Relaxed structures from a DFT study of Ta(CH3O)5 adsorbed on Si-terminated TaSi2(10-12)

They can include metastable forms and reference structures, such as a clean host or a free molecule. Learned potentials proposed many of the starting structures, and made any amorphous part.

A slab (C5H15O5Si80Ta37), relaxed in rev-vdW-DF2 with the first 60 atoms held:
142
Lattice="14.3049 0 0 -1.4219 14.2341 0 0 0 25" pbc="T T F"
Si 10.787 1.638 6
Si 6.519 2.264 6.038
Si -0.297 5.197 6
Si 9.74 5.822 6.038
Si 2.923 8.755 6
Si 12.961 9.381 6.038
Si 6.144 12.314 6
Si 1.877 12.939 6.038
Si 13.721 0.529 6.488
Si 2.636 4.087 6.488
Si 5.857 7.646 6.488
Si 9.078 11.204 6.488
Ta 8.317 0.564 6.88
Si 4.068 1.101 6.86
Ta 11.538 4.123 6.88
Si 7.289 4.66 6.86
Ta 0.454 7.681 6.88
Si 10.509 8.218 6.86
Ta 3.675 11.24 6.88
Si -0.575 11.777 6.86
Ta 0.257 3.004 7.31
Ta 3.478 6.563 7.31
Ta 6.698 10.121 7.31
Ta 9.919 13.68 7.31
Ta 1.67 0.107 7.74
Ta 4.891 3.665 7.74
Ta 8.112 7.224 7.74
Ta 11.332 10.782 7.74
Si 9.069 3.049 7.759
Si 12.289 6.607 7.759
Si 1.205 10.166 7.759
Si 4.426 13.724 7.759
Si 12.182 1.921 8.132
Si 1.098 5.48 8.132
Si 4.319 9.038 8.132
Si 7.539 12.597 8.132
Si 6.761 2.045 8.581
Si 2.493 2.671 8.62
Si 9.981 5.604 8.581
Si 5.714 6.229 8.62
Si 13.202 9.162 8.581
Si 8.935 9.788 8.62
Si 2.118 12.721 8.581
Si 12.156 13.346 8.62
Si 9.695 0.936 9.069
Si 12.915 4.494 9.069
Si 1.831 8.053 9.069
Si 5.052 11.611 9.069
Si 0.042 1.508 9.442
Si 3.263 5.067 9.442
Si 6.483 8.625 9.442
Si 9.704 12.184 9.442
Ta 4.291 0.971 9.461
Ta 7.512 4.53 9.461
Ta 10.733 8.088 9.461
Ta -0.351 11.647 9.461
Ta 10.536 3.411 9.891
Ta -0.548 6.97 9.891
Ta 2.672 10.528 9.891
Ta 5.893 14.087 9.891
Ta 11.937 0.525 10.29
Si 5.045 3.44 10.315
Ta 0.872 4.07 10.299
Si 8.265 6.996 10.316
Ta 4.085 7.63 10.299
Si 11.477 10.544 10.301
Ta 7.307 11.187 10.297
Si 0.44 14.138 10.359
Si 8.18 2.321 10.684
Si 11.394 5.882 10.699
Si 0.321 9.435 10.687
Si 3.516 13.01 10.722
Si 2.728 2.439 11.231
Si 12.787 3.092 11.163
Si 1.688 6.644 11.172
Si 4.91 10.198 11.177
Si 12.299 13.125 11.212
Si 8.137 13.75 11.161
Si 5.925 6.011 11.257
Si 9.135 9.564 11.265
Si 5.637 1.335 11.717
Si 8.888 4.91 11.718
Si 12.085 8.448 11.717
Si 1.02 12.036 11.744
Ta 0.292 1.418 12.035
Ta 3.504 4.974 12.011
Ta 6.724 8.519 12.025
Ta 9.943 12.072 12.024
Si 10.365 1.919 12.16
Si 13.621 5.467 12.205
Si 2.529 9.04 12.212
Si 5.779 12.573 12.19
Ta 12.98 10.867 12.339
Ta 6.562 3.781 12.387
Ta 9.765 7.334 12.389
Ta 3.281 0.262 12.575
Ta 7.917 0.909 12.816
Ta 11.165 4.441 12.824
Ta 0.04 8.027 12.826
Ta 3.274 11.572 12.845
Si 12.147 0.318 12.905
Si 1.141 3.852 12.905
Si 4.336 7.371 12.94
Si 7.58 10.925 12.944
Si 4.213 2.74 13.189
Si 7.386 6.221 13.23
Si 10.616 9.773 13.228
Si -0.671 13.338 13.192
Si 8.9 3.304 13.629
Si 1.653 6.196 13.574
Si 12.098 6.828 13.629
Si 4.884 9.728 13.574
Si 0.976 10.421 13.62
Si 8.116 13.309 13.562
Si 4.291 13.95 13.583
Si 12.837 2.604 13.681
O 2.852 0.268 14.885
O -1.133 13.639 14.861
Ta 1.212 1.397 15.013
O 13.545 2.244 15.288
H 12.083 11.969 15.421
H 3.23 4.654 15.509
O 2.068 2.965 15.58
H 2.138 12.673 15.566
C 12.838 12.641 15.854
C 2.042 13.715 15.914
H -0.573 12.063 16.13
H 3.05 14.11 16.122
C 2.872 3.909 16.241
H 11.925 3.075 16.282
C 12.936 2.708 16.513
H 3.748 3.412 16.69
H 12.44 13.165 16.729
H 1.418 13.754 16.816
O 0.936 0.86 16.88
H 13.537 3.53 16.929
H 2.289 4.42 17.022
H 12.89 1.871 17.22
C 1.427 1.432 18.074
H 2.528 1.52 18.064
H 1.006 2.439 18.242
H 1.14 0.791 18.924

A slab (C5H15O5Si80Ta37), relaxed in rev-vdW-DF2 with the first 60 atoms held:
142
Lattice="14.3049 0 0 -1.4219 14.2341 0 0 0 25" pbc="T T F"
Si 10.787 1.638 6
Si 6.519 2.264 6.038
Si -0.297 5.197 6
Si 9.74 5.822 6.038
Si 2.923 8.755 6
Si 12.961 9.381 6.038
Si 6.144 12.314 6
Si 1.877 12.939 6.038
Si 13.721 0.529 6.488
Si 2.636 4.087 6.488
Si 5.857 7.646 6.488
Si 9.078 11.204 6.488
Ta 8.317 0.564 6.88
Si 4.068 1.101 6.86
Ta 11.538 4.123 6.88
Si 7.289 4.66 6.86
Ta 0.454 7.681 6.88
Si 10.509 8.218 6.86
Ta 3.675 11.24 6.88
Si -0.575 11.777 6.86
Ta 0.257 3.004 7.31
Ta 3.478 6.563 7.31
Ta 6.698 10.121 7.31
Ta 9.919 13.68 7.31
Ta 1.67 0.107 7.74
Ta 4.891 3.665 7.74
Ta 8.112 7.224 7.74
Ta 11.332 10.782 7.74
Si 9.069 3.049 7.759
Si 12.289 6.607 7.759
Si 1.205 10.166 7.759
Si 4.426 13.724 7.759
Si 12.182 1.921 8.132
Si 1.098 5.48 8.132
Si 4.319 9.038 8.132
Si 7.539 12.597 8.132
Si 6.761 2.045 8.581
Si 2.493 2.671 8.62
Si 9.981 5.604 8.581
Si 5.714 6.229 8.62
Si 13.202 9.162 8.581
Si 8.935 9.788 8.62
Si 2.118 12.721 8.581
Si 12.156 13.346 8.62
Si 9.695 0.936 9.069
Si 12.915 4.494 9.069
Si 1.831 8.053 9.069
Si 5.052 11.611 9.069
Si 0.042 1.508 9.442
Si 3.263 5.067 9.442
Si 6.483 8.625 9.442
Si 9.704 12.184 9.442
Ta 4.291 0.971 9.461
Ta 7.512 4.53 9.461
Ta 10.733 8.088 9.461
Ta -0.351 11.647 9.461
Ta 10.536 3.411 9.891
Ta -0.548 6.97 9.891
Ta 2.672 10.528 9.891
Ta 5.893 14.087 9.891
Ta 11.948 0.521 10.291
Si 5.048 3.45 10.313
Ta 0.869 4.079 10.305
Si 8.257 7.003 10.299
Ta 4.084 7.625 10.299
Si 11.476 10.572 10.304
Ta 7.305 11.201 10.297
Si 0.412 14.146 10.313
Si 8.176 2.329 10.695
Si 11.403 5.877 10.684
Si 0.338 9.406 10.724
Si 3.554 13.005 10.67
Si 12.781 3.078 11.158
Si 1.685 6.655 11.2
Si 4.926 10.204 11.17
Si 8.128 13.766 11.167
Si 2.714 2.465 11.251
Si 5.924 6.019 11.27
Si 9.109 9.589 11.267
Si 12.33 13.141 11.268
Si 5.652 1.37 11.709
Si 8.862 4.917 11.707
Si 12.127 8.449 11.672
Si 1.049 12.071 11.652
Ta 0.289 1.421 12.023
Ta 3.498 4.976 12.032
Ta 6.733 8.53 12.034
Ta 9.941 12.104 12.012
Si 10.402 1.915 12.205
Si 13.65 5.472 12.207
Si 2.586 9.014 12.208
Si 5.788 12.606 12.224
Ta 9.765 7.344 12.333
Ta 13.042 10.896 12.335
Ta 3.336 0.238 12.382
Ta 6.544 3.793 12.387
Ta 7.916 0.93 12.843
Ta 11.122 4.449 12.821
Ta 3.309 11.625 12.793
Si 12.223 0.26 12.937
Si 4.372 7.388 12.947
Si 7.573 10.949 12.946
Si 1.148 3.823 12.952
Ta 0.011 8.08 12.988
Si 4.146 2.671 13.248
Si 7.4 6.229 13.245
Si 10.762 9.876 13.221
Si -0.482 13.366 13.239
Si 11.999 6.773 13.511
Si 12.791 2.669 13.562
Si 8.863 3.313 13.614
Si 1.686 6.215 13.602
Si 4.912 9.782 13.58
Si 1.104 10.497 13.558
Si 8.127 13.34 13.572
Si 4.238 13.993 13.604
O -0.761 12.924 14.913
O 11.058 9.822 14.977
Ta 13.078 10.588 15.102
O -0.654 8.665 15.165
O 0.814 10.811 15.37
H 10.224 8.092 15.793
H 0.92 0.52 15.891
H 9.198 9.564 15.871
H 0.942 13.685 15.871
C 10.224 9.179 15.966
C -0.155 13.712 15.968
H 12.733 7.052 16.106
H 1.753 9.136 16.211
H 2.691 10.667 16.222
C -0.75 7.769 16.28
H 0.192 7.205 16.371
C 1.693 10.226 16.354
H 10.293 11.948 16.44
H 11.468 13.289 16.442
O 12.285 11.382 16.671
C 11.233 12.31 16.893
H -0.457 13.28 16.929
H 10.63 9.415 16.958
H 13.363 8.338 17.204
H 1.297 10.462 17.351
H 11.087 12.434 17.977

A slab (C5H15O5Si80Ta37), relaxed in rev-vdW-DF2 with the first 60 atoms held:
142
Lattice="14.3049 0 0 -1.4219 14.2341 0 0 0 25" pbc="T T F"
Si 10.787 1.638 6
Si 6.519 2.264 6.038
Si -0.297 5.197 6
Si 9.74 5.822 6.038
Si 2.923 8.755 6
Si 12.961 9.381 6.038
Si 6.144 12.314 6
Si 1.877 12.939 6.038
Si 13.721 0.529 6.488
Si 2.636 4.087 6.488
Si 5.857 7.646 6.488
Si 9.078 11.204 6.488
Ta 8.317 0.564 6.88
Si 4.068 1.101 6.86
Ta 11.538 4.123 6.88
Si 7.289 4.66 6.86
Ta 0.454 7.681 6.88
Si 10.509 8.218 6.86
Ta 3.675 11.24 6.88
Si -0.575 11.777 6.86
Ta 0.257 3.004 7.31
Ta 3.478 6.563 7.31
Ta 6.698 10.121 7.31
Ta 9.919 13.68 7.31
Ta 1.67 0.107 7.74
Ta 4.891 3.665 7.74
Ta 8.112 7.224 7.74
Ta 11.332 10.782 7.74
Si 9.069 3.049 7.759
Si 12.289 6.607 7.759
Si 1.205 10.166 7.759
Si 4.426 13.724 7.759
Si 12.182 1.921 8.132
Si 1.098 5.48 8.132
Si 4.319 9.038 8.132
Si 7.539 12.597 8.132
Si 6.761 2.045 8.581
Si 2.493 2.671 8.62
Si 9.981 5.604 8.581
Si 5.714 6.229 8.62
Si 13.202 9.162 8.581
Si 8.935 9.788 8.62
Si 2.118 12.721 8.581
Si 12.156 13.346 8.62
Si 9.695 0.936 9.069
Si 12.915 4.494 9.069
Si 1.831 8.053 9.069
Si 5.052 11.611 9.069
Si 0.042 1.508 9.442
Si 3.263 5.067 9.442
Si 6.483 8.625 9.442
Si 9.704 12.184 9.442
Ta 4.291 0.971 9.461
Ta 7.512 4.53 9.461
Ta 10.733 8.088 9.461
Ta -0.351 11.647 9.461
Ta 10.536 3.411 9.891
Ta -0.548 6.97 9.891
Ta 2.672 10.528 9.891
Ta 5.893 14.087 9.891
Ta 11.952 0.517 10.301
Si 5.047 3.447 10.31
Ta 0.868 4.07 10.291
Si 8.252 6.992 10.296
Ta 4.077 7.638 10.311
Ta 7.306 11.199 10.298
Si 0.395 14.128 10.311
Si 11.531 10.573 10.368
Si 8.178 2.329 10.694
Si 11.42 5.88 10.692
Si 3.545 13.007 10.679
Si 0.303 9.439 10.753
Si 12.775 3.08 11.175
Si 1.674 6.647 11.2
Si 9.101 9.557 11.203
Si 4.921 10.197 11.16
Si 8.128 13.773 11.167
Si 2.701 2.462 11.254
Si 5.914 6.018 11.266
Si 12.341 13.091 11.261
Si 1.038 12.03 11.649
Si 5.658 1.364 11.697
Si 8.867 4.909 11.692
Si 12.143 8.446 11.671
Ta 0.277 1.425 12.012
Ta 3.498 4.965 12.021
Ta 6.729 8.521 12.023
Ta 9.92 12.1 12.01
Si 10.394 1.911 12.211
Si 13.62 5.491 12.236
Si 2.545 9.03 12.238
Si 5.766 12.614 12.21
Ta 9.767 7.334 12.321
Ta 3.342 0.236 12.372
Ta 6.545 3.792 12.382
Ta 12.961 10.902 12.619
Ta 7.905 0.923 12.838
Ta 11.117 4.446 12.798
Ta 3.3 11.609 12.814
Si 12.209 0.24 12.949
Si 1.1 3.814 12.932
Si 7.553 10.955 12.93
Si 4.363 7.386 12.954
Ta 0.028 8.066 13.008
Si -0.411 13.435 13.124
Si 4.169 2.672 13.224
Si 7.407 6.227 13.228
Si 10.436 9.859 13.235
Si 12.703 2.598 13.58
Si 8.866 3.321 13.619
Si 1.703 6.13 13.599
Si 4.919 9.775 13.565
Si 1.098 10.562 13.56
Si 8.116 13.344 13.572
Si 4.235 14.01 13.62
Si 11.944 6.757 13.691
O 12.686 10.995 14.869
O 10.276 9.595 15.02
Ta 12.375 9.038 15.065
O -0.021 8.453 15.19
O 11.789 7.045 15.508
H 12.099 12.868 15.531
H 9.729 6.696 15.64
H 1.928 8.906 15.732
H 9.805 11.528 15.679
C 12.778 12.053 15.829
H -0.492 12.432 15.848
H 8.523 10.286 15.882
C 9.603 10.478 15.947
C 1.024 8.451 16.165
C 10.641 6.588 16.252
H 1.248 7.407 16.44
H 10.786 5.529 16.503
H 12.503 11.657 16.816
H 0.709 9.026 17.045
O 12.329 9.321 17.004
H 9.979 10.264 16.954
H 10.551 7.195 17.162
H 12.996 7.565 17.925
C 12.648 8.585 18.164
H -0.87 9.101 18.741
H 11.756 8.507 18.811

A slab (C5H15O5Si80Ta37), relaxed in rev-vdW-DF2 with the first 60 atoms held:
142
Lattice="14.3049 0 0 -1.4219 14.2341 0 0 0 25" pbc="T T F"
Si 10.787 1.638 6
Si 6.519 2.264 6.038
Si -0.297 5.197 6
Si 9.74 5.822 6.038
Si 2.923 8.755 6
Si 12.961 9.381 6.038
Si 6.144 12.314 6
Si 1.877 12.939 6.038
Si 13.721 0.529 6.488
Si 2.636 4.087 6.488
Si 5.857 7.646 6.488
Si 9.078 11.204 6.488
Ta 8.317 0.564 6.88
Si 4.068 1.101 6.86
Ta 11.538 4.123 6.88
Si 7.289 4.66 6.86
Ta 0.454 7.681 6.88
Si 10.509 8.218 6.86
Ta 3.675 11.24 6.88
Si -0.575 11.777 6.86
Ta 0.257 3.004 7.31
Ta 3.478 6.563 7.31
Ta 6.698 10.121 7.31
Ta 9.919 13.68 7.31
Ta 1.67 0.107 7.74
Ta 4.891 3.665 7.74
Ta 8.112 7.224 7.74
Ta 11.332 10.782 7.74
Si 9.069 3.049 7.759
Si 12.289 6.607 7.759
Si 1.205 10.166 7.759
Si 4.426 13.724 7.759
Si 12.182 1.921 8.132
Si 1.098 5.48 8.132
Si 4.319 9.038 8.132
Si 7.539 12.597 8.132
Si 6.761 2.045 8.581
Si 2.493 2.671 8.62
Si 9.981 5.604 8.581
Si 5.714 6.229 8.62
Si 13.202 9.162 8.581
Si 8.935 9.788 8.62
Si 2.118 12.721 8.581
Si 12.156 13.346 8.62
Si 9.695 0.936 9.069
Si 12.915 4.494 9.069
Si 1.831 8.053 9.069
Si 5.052 11.611 9.069
Si 0.042 1.508 9.442
Si 3.263 5.067 9.442
Si 6.483 8.625 9.442
Si 9.704 12.184 9.442
Ta 4.291 0.971 9.461
Ta 7.512 4.53 9.461
Ta 10.733 8.088 9.461
Ta -0.351 11.647 9.461
Ta 10.536 3.411 9.891
Ta -0.548 6.97 9.891
Ta 2.672 10.528 9.891
Ta 5.893 14.087 9.891
Ta 11.961 0.512 10.339
Si 5.051 3.441 10.315
Ta 0.867 4.074 10.288
Si 8.264 6.988 10.307
Ta 4.087 7.63 10.299
Si 11.515 10.573 10.33
Ta 7.289 11.195 10.283
Si 0.422 14.127 10.324
Si 8.175 2.325 10.705
Si 11.402 5.879 10.695
Si 0.305 9.449 10.706
Si 3.538 12.996 10.686
Si 2.723 2.46 11.245
Si 12.761 3.09 11.156
Si 1.693 6.636 11.171
Si 9.087 9.572 11.209
Si 4.914 10.193 11.159
Si 8.139 13.78 11.163
Si 5.917 6.007 11.265
Si 12.37 13.143 11.286
Si 5.67 1.359 11.726
Si 8.869 4.897 11.72
Si 12.089 8.479 11.74
Si 0.996 12.006 11.742
Ta 0.296 1.468 11.974
Ta 3.507 4.962 12.027
Ta 6.723 8.518 12.024
Ta 9.94 12.087 11.982
Si 5.724 12.594 12.146
Si 13.617 5.489 12.214
Si 2.562 9.015 12.176
Si 10.413 1.894 12.251
Ta 3.353 0.224 12.394
Ta 6.545 3.779 12.393
Ta 9.753 7.329 12.371
Ta 12.957 10.895 12.489
Ta 7.954 0.877 12.828
Ta 11.132 4.473 12.838
Ta 0.053 8.014 12.831
Ta 3.273 11.589 12.825
Si 1.127 3.847 12.921
Si 4.361 7.374 12.945
Si 7.511 10.992 12.895
Si 12.274 0.318 13.028
Si 4.145 2.661 13.246
Si 7.392 6.216 13.235
Si -0.452 13.53 13.228
Si 10.396 9.816 13.252
Si 12.884 2.761 13.563
Si 8.88 3.276 13.633
Si 1.684 6.199 13.577
Si 12.066 6.875 13.628
Si 4.909 9.759 13.561
Si 1.087 10.358 13.581
Si 4.27 13.976 13.625
Si 8.218 13.249 13.659
O 12.549 11 14.63
Ta 11.087 12.404 14.716
O -1.256 13.472 14.823
O 10.126 10.364 14.919
O 9.027 12.998 15.227
H -0.914 9.328 15.51
H 1.425 0.705 15.591
H 13.974 1.065 15.723
H 9.015 8.776 15.65
C 0.434 0.274 15.796
C 13.048 10.333 15.794
H 8.25 10.391 15.828
C 9.2 9.837 15.88
H -0.412 10.908 16.209
H 7.609 14.172 16.18
C 8.567 13.685 16.415
H 12.243 10.249 16.538
O 11.211 12.586 16.622
H 10.723 0.213 16.71
H -1.011 14.052 16.793
H 9.639 9.928 16.885
H 8.425 12.955 17.223
C 11.082 12.441 18.01
H 10.235 11.78 18.268
H 12.004 12.006 18.434
H 10.911 13.423 18.482
